Relaxed structures from a DFT study of interstitial H in amorphous InGaZnO4

They can include metastable forms and reference structures, such as a clean host or a free molecule. Learned potentials proposed many of the starting structures, and made any amorphous part.

A periodic cell (Ga24HIn24O96Zn24, charge -1), relaxed in HSE06:
169
Lattice="12.747 0 0 0 12.747 0 0 0 12.747" pbc="T T T"
O 2.598 9.648 0.026
In 8.696 1.767 0.141
O 6.79 2.926 0.083
O 9.918 3.42 0.226
O 3.812 7.035 0.225
In 7.07 10.172 0.185
O 6.755 5.73 0.302
O 10.387 6.943 0.31
O 8.314 12.276 0.306
Zn 5.055 2.055 0.476
O 6 8.377 0.629
Ga 10.126 11.438 0.616
O 11.23 0.21 0.672
O 9.055 9.625 0.708
In 3.349 11.621 0.657
In 0.154 3.178 0.812
O 1.002 6.57 1.086
O 12.091 10.421 1.224
O 1.485 12.552 1.2
Zn 3.957 8.721 1.32
O 3.927 0.813 1.482
Zn 6.947 7.093 1.71
Zn 3.392 4.069 1.773
Zn 6.728 4.224 1.771
Zn 10.089 3.941 2.044
Ga 10.296 6.938 2.125
O 8.184 1.747 2.212
O 1.799 2.957 2.197
O 5.078 3.233 2.164
Zn 12.351 12.362 2.192
Ga 2.186 1.124 2.373
O 11.603 2.697 2.371
O 7.073 10.417 2.37
O 3.972 10.495 2.419
In 7.843 12.499 2.484
O 11.182 5.451 2.601
O 9.668 11.467 2.569
O 8.52 7.287 2.747
O 8.316 4.412 2.898
O 10.869 8.475 2.939
In 8.935 9.42 2.892
Ga 12.251 9.637 2.902
In 1.528 6.97 3.016
O 3.486 7.845 3.031
O 6.168 6.062 3.226
Zn 5.089 1.577 3.251
O 1.141 9.012 3.305
O 3.034 5.225 3.388
Ga 5.543 10.66 3.373
O 0.6 0.887 3.482
O 5.952 12.489 3.594
Ga 4.467 6.47 3.756
Zn 2.794 9.811 3.881
O 11.995 11.171 3.889
O 3.234 1.506 4.011
Ga 11.914 2.192 4.114
In 8.345 2.627 4.168
Ga 7.989 5.883 4.187
In 2.299 3.475 4.468
O 8.385 0.324 4.609
O 0.329 6.553 4.603
In 11.456 5.252 4.654
In 10.088 11.761 4.666
O 10.267 3.316 4.791
O 5.381 9.559 4.759
O 6.376 2.063 4.886
O 9.088 9.809 4.915
Zn 0.399 12.356 4.924
O 0.277 3.529 4.965
O 9.688 6.318 4.975
O 2.356 11.439 4.977
O 11.274 0.793 5.153
Ga 6.66 0.231 5.404
Ga 3.244 0.257 5.398
O 7.552 4.501 5.475
O 4.559 6.925 5.509
Zn 5.747 3.634 5.863
O 3.791 3.742 5.901
O 7.423 7.195 5.877
Ga 5.845 8.238 5.91
O 4.884 12.582 6.042
In 9.627 8.107 6.053
O 11.69 8.76 6.203
In 0.662 7.557 6.416
Zn 3.597 5.688 6.609
O 2.269 1.107 6.664
Zn 9.738 3.827 6.684
O 2.189 8.985 6.744
O 1.631 5.682 6.849
Zn 1.809 10.818 6.811
O 10.177 11.648 6.776
O 0.161 11.938 6.804
O 11.491 4.935 6.88
H 1.817 3.437 6.969
Ga 0.31 3.898 7.049
Ga 7.345 5.662 7.072
Zn 11.731 10.405 7.122
O 7.165 12.238 7.112
In 10.893 0.842 7.302
O 5.65 4.947 7.359
O 9.325 2.114 7.576
O 12.531 2.114 7.595
O 5.575 8.884 7.604
Ga 8.623 11.307 7.722
In 3.174 2.684 7.868
O 8.416 9.493 7.896
Ga 1.01 0.516 8.002
O 10.119 7.174 8.003
O 8.668 4.746 8.052
In 5.268 12.311 8.056
In 3.63 8.944 8.286
O 4.815 1.599 8.385
O 3.565 6.874 8.374
O 0.21 7.218 8.547
O 2.141 11.807 8.483
Ga 11.574 5.934 8.561
O 7.038 6.768 8.806
Zn 9.989 8.907 8.935
O 0.231 4.457 8.963
In 1.833 5.824 9.056
O 11.62 9.953 9.07
O 11.985 0.276 9.228
In 5.16 5.846 9.17
O 4.606 10.725 9.226
O 1.791 1.724 9.342
O 3.39 4.308 9.258
In 6.86 8.855 9.35
O 9.387 11.839 9.306
In 8.74 2.836 9.446
In 8.903 6.264 9.624
O 2.18 9.341 9.849
In 12.602 2.486 9.86
O 6.685 3.276 9.937
Zn 0.252 8.642 9.858
Ga 5.591 1.86 10.041
Ga 11.183 11.531 10.023
O 6.119 0.098 10.098
O 10.708 3.078 10.19
Ga 2.049 11.177 10.186
O 10.875 5.906 10.29
O 8.873 8.244 10.447
O 5.152 7.947 10.608
Zn 8.117 12.239 10.721
O 6.97 10.438 10.794
O 8.544 1.356 10.909
O 1.991 6.706 10.949
Ga 5.205 11.402 10.866
O 8.612 4.699 10.975
Zn 2.519 1.279 11.102
Zn 3.698 4.012 11.133
O 5.299 5.232 11.129
O 0.468 11.333 11.155
O 3.233 12.167 11.234
Zn 3.174 8.357 11.289
O 4.291 2.149 11.377
Ga 10.541 4.389 11.494
Ga 6.923 4.312 11.604
O 10.457 10.848 11.585
O 12.326 8.394 11.659
O 0.716 1.897 11.876
In 10.23 8.724 11.973
O 12.292 4.62 12.248
Ga 5.489 6.905 12.168
Zn 0.103 0.079 12.358
Zn 12.244 6.563 12.495
Ga 2.268 6.082 12.632
Zn 0.599 9.836 12.616
O 2.721 4.324 12.734
O 5.293 11.266 12.679

A periodic cell (Ga24HIn24O96Zn24, charge -1), relaxed in r2SCAN:
169
Lattice="12.747 0 0 0 12.747 0 0 0 12.747" pbc="T T T"
In 8.696 1.814 0.127
O 6.799 2.897 0.082
Ga 2.572 6.018 0.106
In 7.143 10.221 0.102
O 10.123 3.376 0.213
O 3.962 7.293 0.226
O 6.748 5.635 0.346
O 10.537 6.953 0.304
O 6.502 8.277 0.269
O 8.262 12.271 0.265
Zn 5.032 2.104 0.479
Ga 10.034 11.501 0.568
O 11.285 0.129 0.699
In 12.52 2.926 0.727
O 9.166 9.678 0.693
In 3.363 11.663 0.655
O 1.185 6.824 1.122
O 1.507 12.59 1.122
Zn 3.538 8.774 1.411
O 12.477 10.291 1.398
O 3.969 0.826 1.505
Zn 3.217 4.159 1.575
Zn 7.065 7.073 1.616
O 1.689 2.935 1.731
Zn 6.621 4.264 1.818
Zn 10.034 4.009 2.046
O 4.942 3.322 2.114
Ga 10.391 6.963 2.116
O 8.193 1.707 2.168
Zn 12.454 12.215 2.166
Ga 2.144 1.223 2.271
O 7.022 10.352 2.339
O 11.386 2.627 2.427
O 3.845 10.458 2.436
O 9.654 11.491 2.543
In 7.779 12.467 2.479
O 11.263 5.457 2.618
O 8.593 7.277 2.704
In 8.978 9.422 2.846
O 8.29 4.41 2.891
O 10.948 8.466 3.002
O 3.411 7.76 3.058
Ga 12.401 9.562 3.085
Zn 5.035 1.66 3.223
O 6.188 6.109 3.196
In 1.482 6.822 3.154
Ga 5.463 10.637 3.303
O 0.571 0.897 3.406
O 2.971 5.126 3.439
O 5.896 12.454 3.588
Ga 4.442 6.365 3.7
O 3.155 1.636 3.935
O 1.114 8.828 3.949
O 12.012 11.151 3.932
Ga 11.891 2.14 4.105
In 8.399 2.557 4.103
Ga 7.997 5.909 4.175
Zn 2.978 9.621 4.262
O 8.361 0.304 4.591
In 10.087 11.767 4.644
In 2.322 3.525 4.738
In 11.394 5.234 4.681
O 5.093 9.543 4.721
O 6.41 2.067 4.776
O 10.227 3.306 4.817
O 0.215 3.464 4.938
O 0.485 6.304 4.901
O 8.983 9.864 4.865
Zn 0.434 12.381 4.89
O 9.671 6.395 4.961
O 2.381 11.534 4.966
O 11.275 0.778 5.185
Ga 3.203 0.398 5.345
Ga 6.616 0.236 5.376
O 7.647 4.547 5.536
O 4.465 6.857 5.463
O 7.362 7.246 5.818
Ga 5.725 8.2 5.836
O 4.065 3.594 5.887
Zn 5.942 3.619 5.885
O 4.83 12.718 6.036
In 9.512 8.199 6.052
O 11.56 8.948 6.108
In 0.593 7.934 6.179
O 2.189 1.337 6.561
O 2.316 9.084 6.58
Zn 9.594 3.85 6.65
Zn 3.769 5.514 6.654
O 1.927 4.4 6.819
O 11.379 4.945 6.815
Zn 1.916 10.923 6.803
O 10.138 11.691 6.763
O 0.227 11.98 6.79
Ga 0.161 3.856 6.955
Ga 7.365 5.761 7.109
Zn 11.723 10.536 7.122
O 7.101 12.242 7.1
In 10.859 0.887 7.332
O 5.691 5.027 7.366
O 5.514 8.815 7.541
O 9.261 2.137 7.585
O 12.534 2.162 7.593
Ga 8.584 11.341 7.701
In 3.177 2.821 7.811
O 8.386 9.507 7.825
Ga 1.017 0.586 7.976
O 10.127 7.256 7.959
O 8.665 4.801 8.103
In 5.183 12.387 8.064
O 3.365 6.766 8.241
O 0.359 7.219 8.29
In 3.605 8.862 8.284
O 4.793 1.669 8.39
Ga 11.587 6.035 8.438
O 2.271 11.922 8.43
O 0.134 4.585 8.8
O 7.059 6.834 8.809
Zn 9.96 8.99 8.917
O 11.638 9.954 9.019
O 11.988 0.267 9.147
O 3.599 4.33 9.24
In 5.122 5.921 9.182
O 4.647 10.717 9.21
O 1.821 1.771 9.264
In 1.845 5.655 9.304
In 6.808 8.928 9.3
O 9.386 11.79 9.303
In 8.775 2.91 9.477
In 8.929 6.328 9.645
Zn 0.267 8.616 9.705
O 2.172 9.358 9.774
In 12.717 2.667 9.882
O 6.708 3.321 9.991
Ga 11.234 11.541 10.005
O 6.085 0.207 10.146
Ga 5.505 1.976 10.057
Ga 2.103 11.216 10.123
O 10.77 3.19 10.169
O 10.936 6.021 10.23
O 5.064 7.937 10.428
O 8.89 8.319 10.435
Zn 8.064 12.325 10.626
O 6.978 10.525 10.714
O 8.685 1.366 10.896
O 1.632 4.001 10.916
Ga 5.188 11.464 10.857
O 8.657 4.759 11.045
O 0.484 11.293 11.043
Zn 2.45 1.374 11.094
O 2.079 6.702 11.138
O 5.272 5.298 11.168
O 3.244 12.239 11.194
Zn 3.57 4.134 11.277
Zn 3.148 8.383 11.293
O 4.211 2.267 11.418
H 0.961 4.361 11.548
Ga 10.597 4.516 11.469
O 12.391 8.389 11.537
Ga 6.919 4.34 11.644
O 10.567 10.859 11.599
O 0.547 1.76 11.813
In 10.299 8.717 11.936
Ga 5.564 6.975 12.094
O 12.32 4.692 12.318
Zn 0.109 12.695 12.313
Zn 12.467 6.644 12.53
Zn 0.618 9.795 12.538
O 2.582 9.725 12.69
O 5.288 11.228 12.666

A periodic cell (Ga24HIn24O96Zn24, charge -1), relaxed in HSE06:
169
Lattice="12.747 0 0 0 12.747 0 0 0 12.747" pbc="T T T"
In 8.682 1.829 0.124
O 6.796 2.9 0.076
Ga 2.574 6.024 0.112
In 7.13 10.211 0.097
O 10.093 3.386 0.212
O 3.967 7.292 0.221
O 6.736 5.631 0.337
O 10.542 6.981 0.324
O 6.508 8.269 0.265
O 8.251 12.268 0.262
Zn 5.023 2.103 0.478
Ga 10.015 11.505 0.554
O 11.287 0.098 0.704
In 12.553 2.94 0.722
O 9.158 9.687 0.685
In 3.371 11.658 0.652
O 1.187 6.803 1.146
O 1.526 12.591 1.114
Zn 3.543 8.77 1.411
O 12.526 10.277 1.422
O 3.977 0.813 1.519
Zn 3.219 4.155 1.599
Zn 7.067 7.061 1.612
O 1.702 2.918 1.716
Zn 6.622 4.259 1.805
Zn 10.046 4.013 2.043
O 4.948 3.311 2.112
Ga 10.383 6.975 2.131
O 8.194 1.692 2.157
Zn 12.468 12.195 2.156
Ga 2.151 1.215 2.271
O 7.024 10.352 2.333
O 11.416 2.641 2.408
O 3.862 10.457 2.437
O 9.644 11.487 2.542
In 7.784 12.461 2.474
O 11.243 5.468 2.634
O 8.589 7.29 2.704
In 8.978 9.43 2.839
O 8.283 4.401 2.893
O 10.941 8.481 2.999
O 3.413 7.749 3.056
Ga 12.402 9.56 3.1
Zn 5.03 1.66 3.231
O 6.189 6.112 3.205
In 1.494 6.826 3.17
Ga 5.475 10.632 3.31
O 0.577 0.887 3.397
O 2.974 5.125 3.468
O 5.915 12.444 3.593
Ga 4.445 6.369 3.713
O 3.15 1.643 3.948
O 12.002 11.149 3.937
O 1.121 8.828 3.953
Ga 11.907 2.139 4.085
In 8.406 2.544 4.08
Ga 7.993 5.899 4.173
Zn 2.975 9.648 4.238
O 8.367 0.305 4.578
In 10.085 11.77 4.638
In 11.388 5.231 4.684
O 5.102 9.539 4.724
O 6.43 2.072 4.773
O 10.215 3.309 4.8
In 2.334 3.527 4.761
O 0.223 3.459 4.929
O 0.464 6.325 4.895
O 9.002 9.857 4.857
Zn 0.43 12.379 4.883
O 9.666 6.395 4.952
O 2.392 11.545 4.976
O 11.268 0.789 5.167
Ga 6.625 0.243 5.367
Ga 3.208 0.408 5.36
O 7.641 4.563 5.546
O 4.47 6.856 5.471
O 7.363 7.257 5.835
Ga 5.725 8.202 5.849
O 4.074 3.583 5.912
Zn 5.951 3.618 5.895
In 9.524 8.192 6.033
O 4.84 12.74 6.04
O 11.561 8.945 6.122
In 0.583 7.934 6.19
O 2.194 1.33 6.582
Zn 9.581 3.853 6.644
O 2.282 9.088 6.618
Zn 3.781 5.51 6.671
O 1.928 4.381 6.8
O 11.383 4.935 6.808
Zn 1.907 10.936 6.805
O 10.127 11.709 6.754
O 0.218 11.986 6.777
Ga 0.163 3.848 6.947
Ga 7.366 5.773 7.115
Zn 11.707 10.549 7.12
O 7.106 12.251 7.091
In 10.865 0.896 7.312
O 5.694 5.046 7.383
O 9.282 2.145 7.598
O 12.531 2.162 7.595
O 5.498 8.808 7.556
Ga 8.583 11.345 7.697
In 3.172 2.813 7.821
O 8.375 9.518 7.832
O 10.122 7.247 7.941
Ga 0.997 0.582 7.988
O 8.659 4.806 8.104
In 5.207 12.401 8.058
O 3.359 6.774 8.253
O 0.349 7.218 8.292
In 3.592 8.864 8.283
O 4.775 1.658 8.415
Ga 11.585 6.03 8.428
O 2.225 11.917 8.445
O 0.149 4.591 8.784
O 7.066 6.84 8.823
Zn 9.952 8.973 8.903
O 11.623 9.953 9.013
O 11.972 0.247 9.122
O 3.584 4.345 9.221
In 5.118 5.946 9.182
O 4.632 10.75 9.188
O 1.806 1.777 9.267
In 1.841 5.666 9.309
In 6.812 8.92 9.294
O 9.368 11.791 9.303
In 8.79 2.902 9.482
In 8.934 6.321 9.64
Zn 0.26 8.626 9.708
O 2.18 9.358 9.78
In 12.729 2.693 9.883
O 6.726 3.295 9.996
Ga 11.207 11.537 9.988
O 6.092 0.2 10.149
Ga 5.513 1.966 10.066
Ga 2.098 11.213 10.132
O 10.781 3.178 10.175
O 10.929 5.994 10.21
O 5.069 7.932 10.428
O 8.917 8.302 10.437
Zn 8.062 12.33 10.634
O 6.962 10.502 10.709
Ga 5.187 11.456 10.843
O 8.691 1.372 10.906
O 1.621 4.012 10.914
O 8.655 4.76 11.036
Zn 2.451 1.365 11.085
O 5.287 5.298 11.146
O 2.087 6.693 11.14
O 0.487 11.291 11.053
Zn 3.573 4.133 11.246
O 3.242 12.234 11.197
Zn 3.151 8.379 11.295
O 4.212 2.269 11.416
H 0.962 4.375 11.547
Ga 10.592 4.502 11.467
O 12.384 8.389 11.542
Ga 6.922 4.337 11.632
O 10.562 10.858 11.591
O 0.539 1.769 11.811
In 10.299 8.723 11.94
Ga 5.565 6.971 12.09
O 12.307 4.688 12.324
Zn 0.105 12.703 12.311
Zn 0.623 9.797 12.538
Zn 12.458 6.647 12.558
O 5.283 11.217 12.649
O 2.592 9.725 12.694
